Relaxed structures from a DFT study of interstitial B at the Frank partial of interstitial type in Si (Fd-3m)

They can include metastable forms and reference structures, such as a clean host or a free molecule. Learned potentials proposed many of the starting structures, and made any amorphous part.

The defect in the dipole's cell (BSi624, charge +1), relaxed in r2SCAN:
625
Lattice="20.0514 -20.3168 -0.0005 20.2121 20.3168 -0.0013 0 0 15.3992" pbc="T T T"
Si 25.355 -12.397 0.018
Si 18.654 -9.752 0.017
Si 14.122 -9.155 0.003
Si 20.905 -9 0.036
Si 14.139 -6.765 0.04
Si 32.267 -3.904 -0.001
Si 23.316 5.935 0.048
Si 25.544 6.826 0.02
Si 18.798 9.02 0.034
Si 21.044 9.777 0.011
Si 14.344 12.384 0.025
Si 25.372 -10.055 0.054
Si 27.657 -9.535 0.096
Si 27.661 -7.154 0.112
Si 20.937 -6.646 0.071
Si 29.938 -6.624 0.127
Si 23.222 -5.951 0.09
Si 16.374 -5.896 0.063
Si 23.283 -3.564 0.122
Si 16.386 -3.517 0.111
Si 11.802 -2.811 0.117
Si 25.59 -2.835 0.145
Si 18.665 -2.736 0.118
Si 27.514 0.821 0.074
Si 21.021 2.758 0.109
Si 16.447 3.601 0.129
Si 23.29 3.556 0.09
Si 16.493 5.976 0.092
Si 9.776 6.554 0.128
Si 18.77 6.67 0.068
Si 12.043 7.126 0.114
Si 12.044 9.504 0.099
Si 14.326 10.042 0.057
Si 29.966 -4.247 0.196
Si 18.704 -0.365 0.18
Si 25.463 -0.381 0.161
Si 20.974 0.386 0.172
Si 14.162 2.889 0.16
Si 9.754 4.159 0.173
Si 14.174 0.469 0.273
Si 11.912 -0.296 0.423
B 28.967 -0.363 0.478
Si 8.296 -1.335 1.475
Si 6.008 -1.133 1.602
Si 31.502 1.421 1.645
Si 33.761 -1.127 1.713
Si 5.948 1.127 1.659
Si 33.762 1.14 1.681
Si 3.837 1.958 1.746
Si 37.802 1.98 1.75
Si 22.084 18.353 1.739
Si 19.739 -19.145 1.762
Si 17.556 -15.995 1.847
Si 6.387 -4.76 1.841
Si 8.505 -3.63 1.84
Si 35.867 -1.961 1.77
Si 31.184 3.707 1.849
Si 33.312 4.805 1.843
Si 22.131 16.012 1.838
Si 19.935 19.16 1.763
Si 24.113 -16.06 1.873
Si 19.751 -15.203 1.862
Si 26.439 -13.254 1.943
Si 13.086 -13.188 1.871
Si 19.752 -12.871 1.9
Si 15.27 -12.221 1.892
Si 21.986 -12.145 1.92
Si 15.278 -9.865 1.925
Si 10.812 -9.563 1.892
Si 17.508 -9.012 1.945
Si 10.858 -7.186 1.887
Si 33.349 -4.758 1.921
Si 35.639 -4.26 1.884
Si 6.357 4.738 1.899
Si 28.84 7.238 1.886
Si 22.192 9.042 1.939
Si 28.886 9.614 1.889
Si 24.417 9.907 1.919
Si 17.709 12.15 1.922
Si 24.43 12.261 1.885
Si 19.941 12.885 1.897
Si 26.614 13.233 1.865
Si 19.939 15.216 1.86
Si 28.742 -10.45 2.027
Si 22.011 -9.809 1.958
Si 24.286 -9.186 1.98
Si 31.018 -7.532 2.047
Si 24.313 -6.823 2.011
Si 17.527 -6.651 1.983
Si 26.591 -6.209 2.032
Si 12.981 -6.027 1.969
Si 19.792 -5.876 1.999
Si 12.97 -3.592 2.032
Si 19.827 -3.512 2.035
Si 22.121 -2.779 2.049
Si 15.232 -2.737 2.044
Si 24.451 2.783 2.02
Si 19.876 3.534 2.034
Si 26.694 3.671 2.016
Si 19.911 5.897 1.996
Si 26.707 6.102 1.954
Si 13.108 6.196 2.042
Si 22.17 6.681 1.975
Si 15.387 6.819 2.015
Si 8.692 7.488 2.038
Si 15.413 9.181 1.984
Si 17.686 9.815 1.957
Si 10.962 10.414 2.03
Si 13.265 13.235 1.954
Si 26.648 -3.801 2.072
Si 22.139 -0.403 2.091
Si 17.569 0.422 2.113
Si 24.406 0.39 2.136
Si 17.591 2.797 2.056
Si 10.788 3.152 2.133
Si 13.068 3.792 2.076
Si 28.956 -3.314 2.196
Si 15.303 -0.343 2.17
Si 29.037 -0.949 2.406
Si 10.873 0.716 2.424
Si 8.82 -0.066 3.338
Si 30.946 0.023 3.424
Si 5.03 -1.922 3.549
Si 7.144 1.597 3.58
Si 34.697 1.947 3.625
Si 20.749 -18.342 3.694
Si 32.613 -1.617 3.656
Si 2.874 -1.154 3.656
Si 36.853 -1.146 3.696
Si 2.836 1.158 3.671
Si 36.84 1.167 3.686
Si 18.938 18.353 3.699
Si 20.825 -16 3.783
Si 23.042 -15.263 3.801
Si 16.464 -15.223 3.777
Si 23.075 -12.95 3.842
Si 16.432 -12.902 3.814
Si 18.645 -12.096 3.83
Si 11.957 -10.225 3.818
Si 9.71 -6.533 3.803
Si 5.182 -4.21 3.757
Si 9.728 -4.144 3.788
Si 32.272 -3.902 3.845
Si 7.439 3.881 3.821
Si 29.957 4.185 3.791
Si 34.507 4.237 3.765
Si 29.984 6.574 3.803
Si 32.124 7.727 3.799
Si 25.577 9.202 3.845
Si 27.74 10.264 3.815
Si 21.052 12.116 3.825
Si 27.785 12.626 3.795
Si 23.262 12.929 3.807
Si 16.621 12.95 3.846
Si 23.226 15.25 3.769
Si 16.655 15.263 3.811
Si 18.866 16.011 3.783
Si 25.355 -12.396 3.868
Si 25.372 -10.053 3.903
Si 18.652 -9.756 3.867
Si 27.657 -9.529 3.946
Si 14.12 -9.16 3.854
Si 20.9 -9.008 3.886
Si 14.139 -6.769 3.89
Si 20.929 -6.657 3.921
Si 23.209 -5.971 3.939
Si 16.375 -5.897 3.912
Si 27.912 2.814 3.9
Si 23.307 3.548 3.95
Si 23.323 5.927 3.901
Si 16.494 5.975 3.942
Si 18.771 6.67 3.918
Si 25.553 6.811 3.884
Si 18.798 9.02 3.884
Si 21.044 9.776 3.862
Si 14.326 10.042 3.908
Si 14.346 12.383 3.879
Si 27.662 -7.147 3.96
Si 29.943 -6.628 4.003
Si 23.257 -3.594 3.972
Si 16.39 -3.518 3.959
Si 25.545 -2.89 3.993
Si 11.801 -2.811 3.967
Si 18.671 -2.737 3.965
Si 18.72 -0.366 4.023
Si 21 0.383 4.015
Si 21.034 2.755 3.959
Si 14.163 2.887 4.009
Si 16.448 3.6 3.979
Si 9.753 4.159 4.023
Si 9.775 6.554 3.978
Si 12.041 7.127 3.965
Si 12.044 9.505 3.953
Si 29.974 -4.259 4.079
Si 25.566 -0.465 4.06
Si 27.857 0.258 4.136
Si 14.173 0.468 4.122
Si 11.912 -0.297 4.273
Si 8.293 -1.335 5.324
Si 31.414 1.338 5.383
Si 6.005 -1.132 5.452
Si 5.941 1.128 5.511
Si 33.698 1.138 5.509
Si 19.753 -19.145 5.626
Si 35.88 -1.96 5.632
Si 33.781 -1.123 5.584
Si 3.829 1.956 5.601
Si 37.822 1.983 5.624
Si 22.086 18.356 5.594
Si 19.939 19.162 5.622
Si 24.111 -16.062 5.724
Si 17.555 -15.992 5.699
Si 19.751 -15.202 5.713
Si 13.079 -13.206 5.722
Si 15.263 -12.23 5.742
Si 10.811 -9.569 5.741
Si 10.859 -7.19 5.736
Si 6.385 -4.759 5.692
Si 35.64 -4.258 5.737
Si 8.504 -3.63 5.69
Si 31.186 3.644 5.687
Si 6.356 4.737 5.749
Si 33.302 4.783 5.698
Si 28.836 7.222 5.736
Si 28.887 9.601 5.737
Si 24.43 12.258 5.734
Si 19.94 12.887 5.747
Si 26.613 13.233 5.715
Si 19.941 15.217 5.711
Si 22.131 16.017 5.687
Si 26.438 -13.255 5.792
Si 19.753 -12.871 5.752
Si 21.987 -12.144 5.77
Si 15.274 -9.872 5.776
Si 22.011 -9.809 5.808
Si 24.287 -9.185 5.83
Si 17.503 -9.017 5.795
Si 17.523 -6.655 5.833
Si 12.982 -6.03 5.818
Si 19.786 -5.881 5.849
Si 33.349 -4.752 5.768
Si 26.738 3.594 5.834
Si 19.913 5.895 5.844
Si 26.723 6.044 5.794
Si 22.173 6.678 5.824
Si 22.193 9.04 5.788
Si 15.413 9.18 5.833
Si 17.685 9.815 5.806
Si 24.419 9.901 5.768
Si 17.71 12.15 5.772
Si 13.263 13.239 5.805
Si 28.741 -10.449 5.875
Si 31.018 -7.535 5.91
Si 24.312 -6.821 5.861
Si 26.593 -6.207 5.885
Si 26.633 -3.798 5.916
Si 12.971 -3.594 5.881
Si 19.821 -3.517 5.886
Si 22.111 -2.787 5.898
Si 15.233 -2.738 5.891
Si 22.149 -0.41 5.94
Si 17.594 2.796 5.904
Si 24.475 2.75 5.867
Si 19.88 3.531 5.881
Si 13.067 3.79 5.924
Si 13.108 6.194 5.89
Si 15.386 6.818 5.864
Si 8.691 7.489 5.887
Si 10.963 10.412 5.888
Si 28.915 -3.174 5.986
Si 15.308 -0.344 6.016
Si 17.576 0.42 5.956
Si 24.424 0.353 5.969
Si 10.787 3.152 5.981
Si 28.829 -0.726 6.245
Si 10.873 0.716 6.272
Si 8.821 -0.065 7.186
Si 30.858 0.052 7.231
Si 5.029 -1.92 7.402
Si 7.146 1.597 7.428
Si 32.543 -1.599 7.476
Si 2.873 -1.154 7.513
Si 2.834 1.158 7.532
Si 36.804 1.168 7.532
Si 34.649 1.936 7.458
Si 20.746 -18.342 7.562
Si 20.824 -16 7.635
Si 16.459 -15.228 7.63
Si 5.18 -4.208 7.607
Si 9.729 -4.146 7.636
Si 36.854 -1.144 7.556
Si 29.962 4.164 7.633
Si 34.502 4.23 7.619
Si 29.987 6.558 7.648
Si 32.121 7.722 7.648
Si 27.786 12.622 7.642
Si 23.257 12.937 7.65
Si 23.224 15.255 7.616
Si 18.867 16.012 7.634
Si 18.937 18.354 7.558
Si 23.042 -15.263 7.652
Si 16.428 -12.906 7.664
Si 23.075 -12.95 7.693
Si 25.355 -12.395 7.718
Si 18.641 -12.099 7.68
Si 11.956 -10.23 7.667
Si 18.649 -9.758 7.717
Si 14.118 -9.163 7.703
Si 20.898 -9.01 7.735
Si 14.137 -6.771 7.74
Si 9.71 -6.535 7.651
Si 32.258 -3.888 7.683
Si 7.44 3.881 7.67
Si 23.327 5.916 7.746
Si 25.562 6.789 7.716
Si 18.796 9.021 7.732
Si 25.58 9.186 7.688
Si 21.04 9.779 7.707
Si 27.739 10.258 7.661
Si 21.05 12.119 7.674
Si 14.348 12.384 7.726
Si 16.623 12.95 7.697
Si 16.657 15.263 7.661
Si 25.373 -10.052 7.753
Si 27.658 -9.528 7.796
Si 27.658 -7.145 7.808
Si 20.925 -6.659 7.771
Si 29.924 -6.572 7.831
Si 23.204 -5.973 7.789
Si 16.373 -5.899 7.762
Si 23.248 -3.596 7.823
Si 16.387 -3.52 7.81
Si 25.535 -2.888 7.847
Si 11.802 -2.812 7.816
Si 18.666 -2.739 7.815
Si 21.036 2.751 7.805
Si 27.893 2.823 7.789
Si 23.314 3.534 7.786
Si 16.445 3.6 7.825
Si 16.492 5.975 7.789
Si 9.775 6.553 7.826
Si 18.767 6.67 7.764
Si 12.043 7.12 7.814
Si 12.047 9.494 7.8
Si 14.327 10.042 7.757
Si 29.944 -4.169 7.881
Si 25.522 -0.465 7.942
Si 18.717 -0.368 7.87
Si 20.995 0.378 7.857
Si 14.161 2.886 7.857
Si 9.753 4.158 7.872
Si 14.173 0.467 7.967
Si 11.912 -0.298 8.119
Si 27.778 0.3 8.109
Si 8.298 -1.334 9.173
Si 31.362 1.335 9.228
Si 6.011 -1.133 9.302
Si 33.724 -1.122 9.414
Si 5.952 1.128 9.361
Si 33.651 1.14 9.353
Si 19.72 -19.145 9.482
Si 6.387 -4.757 9.539
Si 8.506 -3.629 9.537
Si 35.837 -1.951 9.473
Si 3.842 1.958 9.45
Si 37.777 1.977 9.481
Si 31.176 3.643 9.542
Si 22.13 16.014 9.54
Si 22.081 18.355 9.45
Si 19.933 19.161 9.481
Si 24.113 -16.06 9.574
Si 17.552 -15.997 9.55
Si 19.748 -15.204 9.564
Si 26.44 -13.254 9.642
Si 13.077 -13.209 9.571
Si 19.749 -12.873 9.601
Si 15.261 -12.232 9.592
Si 21.985 -12.146 9.62
Si 15.273 -9.874 9.626
Si 10.81 -9.569 9.589
Si 17.502 -9.018 9.645
Si 10.858 -7.19 9.585
Si 33.345 -4.75 9.604
Si 35.635 -4.254 9.579
Si 6.358 4.738 9.599
Si 33.296 4.78 9.551
Si 28.838 7.218 9.58
Si 22.189 9.043 9.63
Si 28.888 9.599 9.584
Si 24.41 9.917 9.595
Si 17.71 12.15 9.624
Si 24.426 12.269 9.572
Si 19.941 12.887 9.599
Si 13.261 13.242 9.648
Si 26.613 13.236 9.559
Si 19.939 15.217 9.563
Si 28.742 -10.45 9.723
Si 22.009 -9.811 9.657
Si 24.285 -9.187 9.679
Si 31.015 -7.531 9.723
Si 24.308 -6.823 9.711
Si 17.521 -6.657 9.684
Si 26.588 -6.21 9.735
Si 12.981 -6.03 9.668
Si 19.784 -5.883 9.699
Si 12.97 -3.594 9.731
Si 19.815 -3.519 9.737
Si 22.103 -2.787 9.75
Si 15.231 -2.739 9.742
Si 17.587 2.796 9.749
Si 24.458 2.756 9.722
Si 19.871 3.534 9.72
Si 26.717 3.614 9.7
Si 19.908 5.897 9.688
Si 26.714 6.061 9.65
Si 13.109 6.192 9.741
Si 22.165 6.682 9.659
Si 15.387 6.818 9.714
Si 8.693 7.488 9.736
Si 15.413 9.18 9.683
Si 17.686 9.815 9.657
Si 10.962 10.414 9.72
Si 26.623 -3.802 9.765
Si 28.899 -3.164 9.839
Si 22.117 -0.41 9.796
Si 17.564 0.42 9.799
Si 24.38 0.359 9.831
Si 10.788 3.151 9.831
Si 13.069 3.789 9.775
Si 15.301 -0.344 9.863
Si 10.877 0.715 10.121
Si 28.796 -0.714 10.169
Si 8.826 -0.067 11.037
Si 30.831 0.059 11.103
Si 5.036 -1.923 11.25
Si 32.513 -1.602 11.33
Si 7.153 1.596 11.279
Si 34.572 1.922 11.332
Si 20.754 -18.341 11.397
Si 2.882 -1.155 11.359
Si 36.815 -1.146 11.405
Si 2.84 1.157 11.373
Si 36.747 1.167 11.395
Si 18.908 18.356 11.406
Si 20.827 -15.999 11.483
Si 23.043 -15.262 11.502
Si 16.456 -15.233 11.479
Si 16.424 -12.91 11.514
Si 23.075 -12.949 11.542
Si 18.639 -12.101 11.529
Si 11.957 -10.225 11.516
Si 9.709 -6.531 11.498
Si 5.183 -4.211 11.457
Si 9.729 -4.143 11.485
Si 32.268 -3.9 11.527
Si 7.442 3.881 11.52
Si 29.957 4.174 11.487
Si 34.496 4.223 11.469
Si 29.988 6.569 11.498
Si 25.526 6.857 11.531
Si 32.123 7.727 11.497
Si 25.564 9.232 11.519
Si 27.738 10.269 11.502
Si 21.053 12.116 11.524
Si 27.785 12.63 11.488
Si 23.263 12.928 11.502
Si 16.619 12.954 11.546
Si 23.227 15.248 11.467
Si 16.647 15.268 11.509
Si 18.859 16.013 11.484
Si 25.355 -12.397 11.568
Si 25.371 -10.054 11.602
Si 18.648 -9.76 11.567
Si 27.657 -9.534 11.645
Si 14.119 -9.162 11.553
Si 20.897 -9.011 11.585
Si 14.137 -6.77 11.59
Si 20.923 -6.661 11.622
Si 23.203 -5.974 11.639
Si 16.372 -5.899 11.612
Si 21.013 2.759 11.648
Si 23.28 3.558 11.62
Si 23.31 5.939 11.587
Si 16.493 5.974 11.64
Si 18.77 6.669 11.614
Si 18.799 9.019 11.582
Si 12.044 9.504 11.644
Si 21.044 9.776 11.557
Si 14.326 10.044 11.606
Si 14.343 12.387 11.574
Si 27.657 -7.153 11.653
Si 29.934 -6.626 11.659
Si 29.966 -4.247 11.673
Si 23.24 -3.598 11.676
Si 16.385 -3.52 11.661
Si 25.527 -2.893 11.695
Si 11.802 -2.811 11.666
Si 18.663 -2.738 11.666
Si 18.692 -0.366 11.717
Si 20.955 0.386 11.698
Si 14.163 2.887 11.708
Si 27.867 2.865 11.662
Si 16.448 3.6 11.676
Si 9.755 4.159 11.722
Si 9.776 6.554 11.676
Si 12.043 7.126 11.662
Si 25.471 -0.472 11.797
Si 14.176 0.468 11.819
Si 11.914 -0.297 11.971
Si 27.71 0.315 12.031
Si 8.3 -1.336 13.024
Si 6.012 -1.134 13.152
Si 5.95 1.127 13.209
Si 33.557 1.131 13.24
Si 31.233 1.296 13.153
Si 19.738 -19.147 13.314
Si 35.803 -1.944 13.329
Si 33.676 -1.128 13.283
Si 3.84 1.957 13.297
Si 37.801 1.979 13.302
Si 22.085 18.352 13.29
Si 19.938 19.16 13.315
Si 24.114 -16.061 13.423
Si 17.556 -15.995 13.396
Si 19.751 -15.201 13.412
Si 13.074 -13.207 13.421
Si 19.753 -12.869 13.45
Si 15.26 -12.232 13.441
Si 10.811 -9.559 13.437
Si 10.858 -7.183 13.434
Si 6.387 -4.76 13.39
Si 35.627 -4.251 13.432
Si 8.506 -3.63 13.389
Si 31.17 3.637 13.391
Si 6.359 4.737 13.448
Si 33.295 4.779 13.397
Si 28.837 7.249 13.42
Si 28.885 9.621 13.429
Si 24.43 12.261 13.432
Si 19.941 12.885 13.446
Si 26.615 13.232 13.412
Si 19.939 15.216 13.409
Si 22.131 16.011 13.388
Si 26.439 -13.255 13.492
Si 21.989 -12.141 13.469
Si 15.273 -9.873 13.475
Si 22.013 -9.804 13.507
Si 24.293 -9.181 13.53
Si 17.503 -9.017 13.495
Si 17.522 -6.656 13.534
Si 12.981 -6.026 13.517
Si 33.337 -4.751 13.463
Si 26.623 3.784 13.457
Si 19.909 5.898 13.543
Si 26.674 6.171 13.452
Si 22.167 6.683 13.517
Si 22.191 9.044 13.485
Si 15.413 9.181 13.532
Si 17.686 9.815 13.506
Si 24.417 9.907 13.46
Si 17.71 12.149 13.47
Si 13.26 13.24 13.5
Si 28.741 -10.452 13.574
Si 31.014 -7.533 13.582
Si 24.316 -6.813 13.561
Si 26.606 -6.212 13.586
Si 19.785 -5.88 13.55
Si 26.638 -3.789 13.609
Si 12.97 -3.592 13.581
Si 19.817 -3.517 13.589
Si 28.978 -3.328 13.64
Si 22.106 -2.78 13.603
Si 15.231 -2.737 13.593
Si 22.068 -0.401 13.631
Si 24.3 0.392 13.643
Si 17.588 2.797 13.604
Si 24.419 2.795 13.551
Si 19.872 3.535 13.578
Si 13.069 3.791 13.625
Si 13.109 6.196 13.59
Si 15.388 6.819 13.563
Si 8.693 7.487 13.586
Si 10.962 10.412 13.574
Si 15.303 -0.343 13.718
Si 17.567 0.422 13.659
Si 10.789 3.152 13.681
Si 28.794 -0.956 13.988
Si 10.876 0.716 13.972
Si 8.825 -0.066 14.887
Si 5.033 -1.923 15.098
Si 7.15 1.596 15.128
Si 34.636 1.94 15.132
Si 20.752 -18.341 15.241
Si 32.501 -1.603 15.224
Si 2.877 -1.156 15.205
Si 36.837 -1.146 15.236
Si 30.826 0.098 15.16
Si 2.839 1.157 15.22
Si 36.794 1.168 15.212
Si 18.926 18.353 15.241
Si 20.826 -16 15.332
Si 16.463 -15.226 15.326
Si 5.183 -4.211 15.306
Si 9.729 -4.144 15.337
Si 29.985 4.245 15.323
Si 34.505 4.233 15.311
Si 29.994 6.617 15.344
Si 32.132 7.748 15.346
Si 27.785 12.627 15.342
Si 23.226 15.249 15.318
Si 18.863 16.01 15.331
Si 23.043 -15.263 15.35
Si 16.431 -12.903 15.362
Si 23.075 -12.95 15.391
Si 18.645 -12.094 15.378
Si 11.96 -10.21 15.365
Si 9.71 -6.533 15.351
Si 27.8 3.168 15.369
Si 7.441 3.881 15.37
Si 25.572 9.211 15.393
Si 27.739 10.265 15.361
Si 21.052 12.116 15.374
Si 23.262 12.929 15.355
Si 16.62 12.951 15.393
Si 16.65 15.265 15.356
